Relaxed surfaces of Nb3Pt (Pm-3n)

Miller indices refer to the conventional cell with roughly a = 5.2 Å. A slab's termination, or an adsorbate's site, needn't be the most stable one. Unless it was free, the lattice is the bulk crystal's, which may come from another functional.

A (100) slab (36 Nb and 12 Pt atoms), relaxed in r2SCAN:
48
Lattice="7.3131 0 0 0 7.3131 0 0 0 30.2934" pbc="T T F"
Nb 1.828 1.828 7.592
Pt 0.097 0.097 8.774
Nb 4.624 0.841 8.76
Nb 6.346 2.816 8.76
Pt 3.559 3.559 8.774
Nb 0.841 4.624 8.76
Nb 2.816 6.346 8.76
Nb 5.485 5.485 9.798
Nb 1.828 1.828 10.013
Pt 3.624 0.032 11.294
Nb 6.357 0.888 11.273
Nb 4.612 2.769 11.273
Pt 0.032 3.624 11.294
Nb 2.769 4.612 11.273
Nb 0.888 6.357 11.273
Nb 5.485 5.485 12.537
Nb 1.828 1.828 12.572
Pt 0 0 13.856
Nb 4.573 0.914 13.853
Nb 6.397 2.743 13.853
Pt 3.656 3.656 13.856
Nb 0.914 4.573 13.853
Nb 2.743 6.397 13.853
Nb 5.485 5.485 15.095
Nb 1.828 1.828 15.199
Pt 3.657 0 16.437
Nb 6.399 0.916 16.44
Nb 4.571 2.74 16.44
Pt 0 3.657 16.437
Nb 2.74 4.571 16.44
Nb 0.916 6.399 16.44
Nb 5.485 5.485 17.721
Nb 1.828 1.828 17.757
Nb 4.544 0.956 19.021
Nb 6.425 2.701 19.021
Pt 3.689 3.689 19
Nb 0.956 4.544 19.021
Nb 2.701 6.425 19.021
Pt 7.281 7.281 19
Nb 5.485 5.485 20.281
Nb 1.828 1.828 20.495
Nb 6.472 0.967 21.533
Nb 4.497 2.689 21.533
Pt 7.216 3.754 21.52
Nb 2.689 4.497 21.533
Nb 0.967 6.472 21.533
Pt 3.754 7.216 21.52
Nb 5.485 5.485 22.702

A (100) slab (18 Nb and 6 Pt atoms), relaxed in r2SCAN with the first 8 atoms held:
24
Lattice="5.1711 0 0 0 5.1711 0 0 0 29.0006" pbc="T T F"
Nb 1.293 0 12.561
Nb 3.878 0 12.561
Pt 2.586 2.586 12.561
Nb 0 2.586 13.854
Pt 0 0 15.147
Nb 2.586 1.293 15.147
Nb 2.586 3.878 15.147
Nb 0 2.586 16.439
Nb 1.273 0 7.513
Nb 3.898 0 7.513
Pt 2.586 2.586 7.617
Nb 0 2.586 8.488
Pt 0 0 9.992
Nb 2.586 1.278 10.028
Nb 2.586 3.893 10.028
Nb 0 2.586 11.242
Pt 2.586 2.586 17.686
Nb 1.3 0 17.766
Nb 3.871 0 17.766
Nb 0 2.586 19.018
Nb 2.586 1.327 20.254
Nb 2.586 3.845 20.254
Pt 0 0 20.413
Nb 0 2.586 21.461

A (111) slab (48 Nb and 16 Pt atoms), relaxed in r2SCAN:
64
Lattice="7.3131 0 0 0 12.6666 0 0 0 26.7222" pbc="T T F"
Pt 0.012 12.645 7.783
Nb 4.342 0.441 8.296
Nb 1.882 2.314 8.287
Nb 4.746 3.419 8.323
Nb 0.597 6.9 8.306
Nb 5.657 8.752 8.305
Nb 1.064 9.88 8.265
Pt 0.032 4.272 8.922
Pt 3.625 10.502 8.942
Nb 1.887 0.07 9.634
Nb 6.306 1.591 9.625
Nb 2.807 4.713 9.587
Nb 5.47 6.413 9.581
Nb 2.686 7.874 9.599
Nb 6.438 11.009 9.645
Pt 3.628 2.108 10.514
Pt 0.034 8.448 10.537
Nb 0.914 2.645 11.097
Nb 5.471 4.246 11.081
Nb 0.929 5.806 11.084
Nb 4.578 8.937 11.093
Nb 1.829 10.547 11.11
Nb 4.574 12.139 11.111
Pt 3.646 6.332 11.89
Pt 0.011 12.665 11.873
Nb 2.728 0.496 12.635
Nb 5.513 2.109 12.604
Nb 2.731 3.725 12.603
Nb 6.377 6.836 12.598
Nb 1.873 8.439 12.625
Nb 6.38 10.058 12.629
Pt 7.307 4.228 13.36
Pt 3.663 10.55 13.362
Nb 5.457 0.002 14.119
Nb 0.929 1.615 14.087
Nb 4.59 4.72 14.093
Nb 1.784 6.338 14.097
Nb 4.593 7.941 14.125
Nb 0.925 11.053 14.12
Pt 3.645 2.112 14.849
Pt 0.01 8.446 14.833
Nb 6.395 2.639 15.612
Nb 1.828 4.231 15.612
Nb 6.392 5.84 15.63
Nb 2.728 8.972 15.638
Nb 5.499 10.532 15.641
Nb 2.742 12.133 15.625
Pt 0.029 0.003 16.208
Pt 3.622 6.329 16.186
Nb 4.663 0.52 17.097
Nb 1.769 2.041 17.088
Nb 4.532 3.769 17.077
Nb 0.971 6.904 17.123
Nb 5.5 8.365 17.141
Nb 0.849 10.064 17.135
Pt 0.031 4.275 17.78
Pt 3.624 10.506 17.8
Nb 6.628 1.67 18.426
Nb 5.313 6.026 18.417
Nb 3.059 7.878 18.416
Nb 6.224 11.359 18.399
Nb 1.775 12.463 18.435
Nb 2.592 4.897 18.457
Pt 3.644 2.132 18.939

A (211) slab (30 Nb and 10 Pt atoms), relaxed in r2SCAN:
40
Lattice="7.3131 0 0 0 8.9567 0 0 0 24.28" pbc="T T F"
Nb 2.616 3.884 7.608
Nb 4.697 8.363 7.608
Nb 1.877 0.61 7.959
Nb 5.436 5.088 7.959
Pt 0.008 2.926 8.128
Pt 7.305 7.404 8.128
Nb 4.442 2.264 8.419
Nb 2.871 6.742 8.419
Nb 6.363 0.771 9.468
Nb 0.95 5.25 9.468
Nb 1.868 2.167 10.023
Nb 5.445 6.645 10.023
Pt 3.663 4.457 10.114
Pt 3.65 8.935 10.114
Nb 6.382 3.77 10.568
Nb 0.931 8.248 10.568
Nb 4.579 2.22 11.57
Nb 2.734 6.698 11.57
Pt 0 1.493 12.14
Nb 1.784 3.732 12.14
Pt 0 5.971 12.14
Nb 5.529 8.21 12.14
Nb 2.734 0.766 12.71
Nb 4.579 5.244 12.71
Nb 6.382 3.694 13.711
Nb 0.931 8.173 13.711
Pt 3.663 3.007 14.166
Pt 3.65 7.486 14.166
Nb 5.445 0.819 14.257
Nb 1.868 5.297 14.257
Nb 0.95 2.214 14.812
Nb 6.363 6.692 14.812
Nb 2.871 0.721 15.861
Nb 4.442 5.2 15.861
Pt 7.305 0.06 16.152
Pt 0.008 4.538 16.152
Nb 5.436 2.376 16.321
Nb 1.877 6.854 16.321
Nb 2.616 3.579 16.672
Nb 4.697 8.058 16.672

A (210) slab (60 Nb and 20 Pt atoms), relaxed in r2SCAN:
80
Lattice="5.1711 0 0 0 23.126 0 0 0 26.343" pbc="T T F"
Pt 0 23.015 7.769
Nb 0 4.672 8.145
Nb 0 16.21 8.174
Nb 2.586 0.69 8.418
Pt 2.586 3.524 8.601
Nb 2.586 6.366 8.634
Nb 2.586 12.055 8.587
Pt 2.586 14.965 8.632
Nb 1.34 9.293 8.729
Nb 3.831 9.293 8.729
Nb 2.586 17.836 8.659
Nb 1.324 20.767 8.715
Nb 3.847 20.767 8.715
Nb 0 2.386 9.142
Nb 0 13.933 9.137
Pt 0 6.994 9.558
Pt 0 18.521 9.573
Nb 0 11.568 10.134
Nb 0 0.064 10.344
Nb 2.586 1.682 10.79
Nb 2.586 13.206 10.846
Pt 2.586 21.999 10.839
Nb 1.289 4.653 10.856
Nb 3.883 4.653 10.856
Nb 2.586 7.511 10.89
Nb 1.291 16.187 10.88
Nb 3.881 16.187 10.88
Nb 2.586 19.063 10.878
Pt 2.586 10.406 10.971
Nb 0 9.258 11.46
Nb 0 20.822 11.466
Pt 0 2.351 12.012
Pt 0 13.845 11.972
Nb 0 6.915 12.534
Nb 0 18.478 12.549
Nb 2.586 2.922 13.101
Nb 2.586 14.451 13.136
Pt 2.586 5.781 13.171
Nb 2.586 8.641 13.242
Nb 1.287 11.572 13.177
Nb 3.884 11.572 13.177
Pt 2.586 17.344 13.171
Nb 2.586 20.238 13.207
Nb 1.287 23.117 13.166
Nb 3.884 23.117 13.166
Nb 0 4.648 13.809
Nb 0 16.211 13.794
Pt 0 9.212 14.331
Pt 0 20.844 14.371
Nb 0 2.305 14.883
Nb 0 13.867 14.876
Pt 2.586 1.157 15.372
Nb 2.586 4.052 15.453
Nb 1.289 6.91 15.487
Nb 3.883 6.91 15.487
Pt 2.586 12.689 15.504
Nb 2.586 15.626 15.465
Nb 1.291 18.502 15.463
Nb 3.881 18.502 15.463
Nb 2.586 21.483 15.497
Nb 2.586 9.881 15.553
Nb 0 11.499 15.999
Nb 0 23.121 16.209
Pt 0 4.569 16.785
Pt 0 16.168 16.77
Nb 0 9.177 17.201
Nb 0 20.756 17.206
Nb 1.34 2.27 17.614
Nb 3.831 2.27 17.614
Nb 1.324 13.922 17.628
Nb 3.847 13.922 17.628
Nb 2.586 5.197 17.709
Pt 2.586 8.039 17.742
Nb 2.586 16.853 17.684
Pt 2.586 19.724 17.711
Nb 2.586 22.634 17.756
Nb 2.586 10.873 17.925
Nb 0 6.891 18.198
Nb 0 18.479 18.169
Pt 0 11.674 18.574

A (110) slab (36 Nb and 12 Pt atoms), relaxed in r2SCAN:
48
Lattice="5.1711 0 0 0 14.6262 0 0 0 25.7496" pbc="T T F"
Nb 1.306 12.798 7.645
Nb 3.865 12.798 7.645
Nb 0 0.854 8.325
Nb 2.586 10.128 8.304
Nb 2.586 2.648 8.5
Nb 0 8.331 8.529
Pt 2.586 0.029 9.125
Pt 0 10.936 9.115
Pt 0 3.526 9.296
Pt 2.586 7.482 9.299
Nb 2.586 4.639 10.06
Nb 0 6.343 10.091
Nb 2.586 11.813 10.2
Nb 0 13.725 10.161
Nb 1.3 1.81 11.063
Nb 3.871 1.81 11.063
Nb 1.286 9.156 11.088
Nb 3.885 9.156 11.088
Nb 0 4.62 11.942
Nb 2.586 6.359 11.943
Nb 2.586 13.721 11.928
Nb 0 11.875 11.961
Pt 2.586 3.638 12.784
Pt 0 0 12.875
Pt 0 7.313 12.875
Pt 2.586 10.988 12.966
Nb 2.586 0.905 13.822
Nb 0 2.751 13.789
Nb 2.586 8.267 13.807
Nb 0 10.006 13.808
Nb 1.286 5.47 14.662
Nb 3.885 5.47 14.662
Nb 1.3 12.816 14.687
Nb 3.871 12.816 14.687
Nb 2.586 2.813 15.549
Nb 0 0.901 15.589
Nb 0 8.283 15.659
Nb 2.586 9.987 15.689
Pt 2.586 7.144 16.45
Pt 0 11.1 16.454
Pt 0 3.691 16.634
Pt 2.586 14.597 16.625
Nb 0 6.295 17.221
Nb 2.586 11.979 17.25
Nb 2.586 4.498 17.446
Nb 0 13.772 17.425
Nb 1.306 1.828 18.105
Nb 3.865 1.828 18.105

A (321) slab (48 Nb and 16 Pt atoms), relaxed in r2SCAN:
64
Lattice="8.9567 0 0 2.9856 11.1709 0 0 0 25.1453" pbc="T T F"
Nb 3.607 8.956 7.582
Nb 5.323 6.092 7.832
Nb 8.39 1.762 7.906
Nb 9.827 7.568 7.934
Pt 10.263 10.373 7.901
Nb 5.163 0.971 8.047
Pt 5.897 10.45 8.041
Nb 3.83 3.784 8.202
Nb 9.635 4.4 8.717
Nb 2.281 1.88 8.813
Nb 6.744 3.491 9.013
Pt 2.898 6.327 8.956
Pt 7.645 6.357 9.073
Nb 8.18 9.147 9.124
Nb 5.172 8.159 9.469
Nb 3.683 11.037 9.518
Nb 6.66 0.662 10.155
Nb 11.196 8.94 10.206
Nb 5.262 5.162 10.433
Pt 4.461 2.382 10.532
Pt 8.948 2.427 10.592
Nb 6.782 10.761 10.555
Nb 2.219 4.206 10.807
Nb 9.734 6.946 10.877
Nb 8.177 4.992 11.51
Nb 6.703 7.76 11.532
Nb 3.711 6.814 11.824
Nb 2.225 1.211 11.875
Pt 4.496 9.611 11.876
Pt 8.963 9.557 11.856
Nb 8.203 0.147 12.245
Nb 6.713 2.99 12.175
Nb 3.739 3.843 12.901
Nb 5.23 1 12.97
Nb 0.761 2.779 13.271
Pt 10.432 5.55 13.27
Pt 5.965 5.604 13.29
Nb 2.26 8.347 13.321
Nb 8.225 7.401 13.613
Nb 6.751 10.169 13.635
Nb 5.194 8.214 14.269
Nb 3.752 10.954 14.338
Pt 2.994 1.562 14.553
Pt 7.481 1.607 14.613
Nb 8.145 4.399 14.59
Nb 9.666 9.999 14.713
Nb 3.731 6.221 14.94
Nb 5.282 3.328 14.99
Nb 2.288 4.124 15.628
Nb 9.756 7.002 15.676
Nb 6.747 6.013 16.021
Nb 5.198 0.499 16.132
Pt 7.283 8.804 16.072
Pt 3.073 8.833 16.19
Nb 0.704 2.11 16.332
Nb 5.293 10.761 16.428
Nb 8.112 0.206 16.943
Nb 6.779 3.018 17.098
Pt 9.031 4.71 17.104
Nb 3.553 2.227 17.24
Pt 4.664 4.788 17.245
Nb 5.101 7.592 17.211
Nb 9.605 9.068 17.314
Nb 2.364 6.205 17.564

A (221) slab (72 Nb and 24 Pt atoms), relaxed in r2SCAN:
96
Lattice="11.563 0 0 -4.6252 13.8756 0 0 0 25.1223" pbc="T T F"
Nb 5.654 12.783 7.535
Nb 3.029 2.316 7.622
Pt 1.144 0.283 7.707
Nb 7.889 0.541 8.085
Nb 5.525 7.588 8.274
Nb -2.816 11.495 8.305
Nb 3.019 11.478 8.288
Nb -0.459 4.388 8.395
Nb 5.075 4.364 8.409
Pt 2.281 4.754 8.439
Pt 0.061 11.568 8.547
Nb 10.285 1.526 8.75
Nb 8.027 8.532 8.846
Pt 5.791 1.922 9.043
Nb 3.563 0.268 9.109
Nb 8.247 3.737 9.054
Nb 1.32 7.251 9.14
Nb 5.862 10.706 9.065
Pt 3.473 9.008 9.213
Nb 1.099 2.333 9.576
Nb -1.215 9.239 9.554
Pt 7.012 6.027 9.828
Nb -1.68 6.145 9.891
Nb 4.054 6.183 9.965
Nb -4.017 13.028 10.02
Nb 1.82 13.056 9.999
Pt 4.678 13.046 10.104
Nb 1.124 9.971 10.444
Nb 3.467 3.065 10.455
Nb 8.114 1.751 10.774
Nb 5.847 8.683 10.812
Pt -1.154 3.478 10.927
Nb 1.114 5.301 10.851
Pt -3.446 10.445 10.891
Nb -1.199 12.204 10.869
Nb 5.809 3.829 11.253
Nb 3.466 10.791 11.289
Nb 5.203 0.787 11.639
Nb 8.676 7.695 11.622
Pt 2.287 0.771 11.702
Nb 10.999 0.787 11.671
Pt -0.034 7.726 11.685
Nb 2.915 7.692 11.725
Nb 8.121 4.618 12.064
Nb 5.808 11.52 12.159
Nb 1.171 3.275 12.547
Nb 5.824 6.703 12.538
Pt 3.486 4.991 12.561
Nb -1.199 10.256 12.584
Pt 1.139 11.968 12.562
Nb 3.454 13.684 12.575
Nb -1.183 5.439 12.963
Nb -3.496 12.341 13.059
Pt 6.963 2.313 13.42
Pt 4.659 9.233 13.437
Nb 1.71 9.267 13.397
Nb 4.048 2.296 13.483
Nb 9.815 2.297 13.451
Nb 7.512 9.264 13.5
Nb 1.159 6.168 13.834
Nb -1.183 13.13 13.869
Pt 8.071 6.514 14.232
Pt 5.779 13.481 14.195
Nb 1.137 1.333 14.348
Nb 5.824 4.755 14.253
Nb -1.222 8.276 14.31
Nb 3.511 11.658 14.271
Nb 5.783 0.018 14.668
Nb 3.501 6.988 14.678
Pt -0.053 3.913 15.019
Nb 2.805 3.903 15.123
Nb 8.642 3.931 15.102
Nb 0.571 10.776 15.157
Nb 6.305 10.814 15.231
Pt -2.387 10.932 15.295
Nb 8.151 0.75 15.547
Nb 5.84 7.72 15.568
Pt 1.152 7.952 15.909
Nb 5.687 2.815 16.013
Nb 3.305 9.708 15.982
Pt 3.459 1.162 16.079
Nb -1.237 6.253 16.057
Nb -3.622 13.222 16.068
Nb 8.161 8.427 16.276
Nb 10.529 1.558 16.372
Pt 4.564 5.391 16.575
Pt 2.344 12.205 16.683
Nb -0.449 12.595 16.714
Nb 5.085 12.571 16.728
Nb 1.606 5.481 16.834
Nb 7.441 5.464 16.817
Nb -0.9 9.371 16.848
Nb 1.362 2.542 17.037
Pt 8.106 2.8 17.415
Nb 6.221 0.767 17.501
Nb -1.029 4.176 17.587

A (310) slab (84 Nb and 28 Pt atoms), relaxed in r2SCAN:
112
Lattice="5.1711 0 0 0 32.7051 0 0 0 26.2268" pbc="T T F"
Nb 1.335 30.245 7.713
Nb 3.836 30.245 7.713
Nb 2.586 0.234 7.903
Nb 2.586 16.867 7.884
Nb 0 4.422 8.007
Nb 0 20.914 8.059
Pt 2.586 3.101 8.314
Pt 2.586 19.632 8.254
Pt 0 11.23 8.464
Nb 0 18.444 8.609
Pt 0 27.882 8.56
Nb 0 2.05 8.678
Nb 2.586 5.965 8.687
Nb 2.586 22.502 8.705
Nb 1.325 8.872 9.1
Nb 3.846 8.872 9.1
Nb 2.586 11.949 9.183
Nb 1.314 25.43 9.207
Nb 3.858 25.43 9.207
Nb 0 16.062 9.379
Nb 2.586 28.159 9.425
Nb 0 32.291 9.404
Pt 2.586 14.73 9.637
Pt 0 6.535 9.677
Pt 0 23.049 9.747
Nb 0 13.538 10.147
Pt 2.586 31.024 10.067
Nb 2.586 17.605 10.21
Nb 2.586 1.102 10.302
Nb 0 29.874 10.459
Nb 1.291 4.058 10.691
Nb 3.88 4.058 10.691
Nb 1.285 20.507 10.651
Nb 3.887 20.507 10.651
Nb 2.586 6.905 11.038
Nb 0 11.067 11.018
Nb 2.586 23.318 11.077
Nb 0 27.41 11.245
Pt 2.586 9.828 11.371
Pt 0 18.05 11.431
Pt 0 1.612 11.496
Pt 2.586 26.162 11.635
Nb 2.586 12.627 11.693
Nb 0 8.578 11.832
Nb 0 24.971 11.988
Nb 1.285 15.524 12.137
Nb 3.887 15.524 12.137
Nb 2.586 28.993 12.073
Nb 1.288 31.904 12.412
Nb 3.883 31.904 12.412
Nb 0 6.099 12.621
Nb 0 22.472 12.646
Nb 2.586 2.058 12.73
Nb 2.586 18.453 12.651
Pt 0 13.084 12.97
Pt 2.586 4.906 13.113
Pt 2.586 21.258 13.113
Pt 0 29.432 13.256
Nb 2.586 7.754 13.497
Nb 0 3.713 13.606
Nb 0 20.044 13.58
Nb 2.586 24.063 13.576
Nb 1.288 10.612 13.815
Nb 3.883 10.612 13.815
Nb 1.285 26.992 14.09
Nb 3.887 26.992 14.09
Nb 2.586 13.523 14.153
Nb 0 17.546 14.238
Nb 0 1.233 14.395
Nb 2.586 29.889 14.534
Pt 2.586 16.354 14.591
Pt 0 8.2 14.731
Pt 0 24.466 14.796
Pt 2.586 32.689 14.855
Nb 0 15.106 14.982
Nb 2.586 19.199 15.15
Nb 2.586 2.906 15.189
Nb 0 31.449 15.209
Nb 1.291 5.754 15.536
Nb 3.88 5.754 15.536
Nb 1.285 22.01 15.576
Nb 3.887 22.01 15.576
Nb 0 12.643 15.768
Nb 2.586 8.71 15.924
Nb 2.586 24.912 16.017
Nb 0 28.979 16.08
Pt 2.586 11.493 16.159
Pt 0 3.277 16.55
Pt 0 19.467 16.48
Pt 2.586 27.786 16.59
Nb 0 10.225 16.823
Nb 2.586 14.358 16.802
Nb 0 26.454 16.848
Nb 1.314 17.086 17.019
Nb 3.858 17.086 17.019
Nb 2.586 30.568 17.044
Nb 1.325 0.94 17.127
Nb 3.846 0.94 17.127
Nb 2.586 3.847 17.54
Nb 0 7.761 17.549
Nb 2.586 20.014 17.522
Nb 0 24.073 17.617
Pt 0 14.634 17.667
Pt 0 31.286 17.762
Pt 2.586 6.711 17.913
Pt 2.586 22.884 17.972
Nb 0 5.389 18.22
Nb 0 21.603 18.168
Nb 2.586 9.578 18.324
Nb 2.586 25.65 18.343
Nb 1.335 12.271 18.513
Nb 3.836 12.271 18.513
